RbSr3AsSe2 (P4/mmm)

The formula and the starting structure were drawn at random, so another structure may well be more stable.

We optimised the atoms and lattice with plane-wave r2SCAN in VASP, keeping the symmetry. For comparison we relaxed it with PBEsol (GPAW), the machine-learned potential PET-OMat-S and AM05 (VASP).

Computing times, on virtual CPUs of a shared server
Method | k-points | One run
r2SCAN (VASP) | 6×6×6 | not given
r2SCAN (GPAW) | 6×6×6 | 2.5 min on 4 CPUs
PBEsol (GPAW) | 6×6×6 | 4.1 min on 2 CPUs
AM05 (VASP) | 6×6×6 | not given
r2SCAN+rVV10 (VASP) | 6×6×6 | not given
PET-OMat-S | n/a | under 1 s on 1 CPU
One run is the wall time to compute the 7-atom cell from scratch, at fixed geometry with those k-points, plus any analysis of its bands, orbitals and charges, which differs between methods.

The density of states is a broadened average over interpolated bands, and can be 20% or more from the value at the Fermi level itself. The k-mesh alone can make changes of about 3% in the density of states, so its trend here is hardly resolved.

Property | Method and value
Formation energy (eV/atom) | r2SCAN gives −1.525, PBEsol gives −1.285, PET-OMat-S gives −1.292, AM05 gives −1.250
Volume per atom (Å³) | r2SCAN gives 37.13, PBEsol gives 35.74, PET-OMat-S gives 37.67, AM05 gives 36.35
Bulk modulus (GPa) | PET-OMat-S gives 28
Density of states at E_F (states/eV per atom) | r2SCAN gives 0.19, PBEsol gives 0.25, AM05 gives 0.24
Shear modulus (GPa) | PET-OMat-S gives 15
Debye temperature from elasticity (K) | PET-OMat-S gives 202
Highest phonon at Γ (cm⁻¹) | PBEsol gives 186, PET-OMat-S gives 178

It has no band gap in r2SCAN.

At 0 K, PBEsol finds no imaginary vibration at the zone centre, though PET-OMat-S finds a vibration that is very soft or unstable.

The crystal is tetragonal (P4/mmm). Its primitive cell in POSCAR format:
RbSr3AsSe2
1.0
-6.4994 0 0
0 -6.4994 0
0 0 6.1527
As Se Rb Sr
1 2 1 3
Direct
0 0 0
0.5 0 0.5
0 0.5 0.5
0.5 0.5 0.5
0 0 0.5
0.5 0 0
0 0.5 0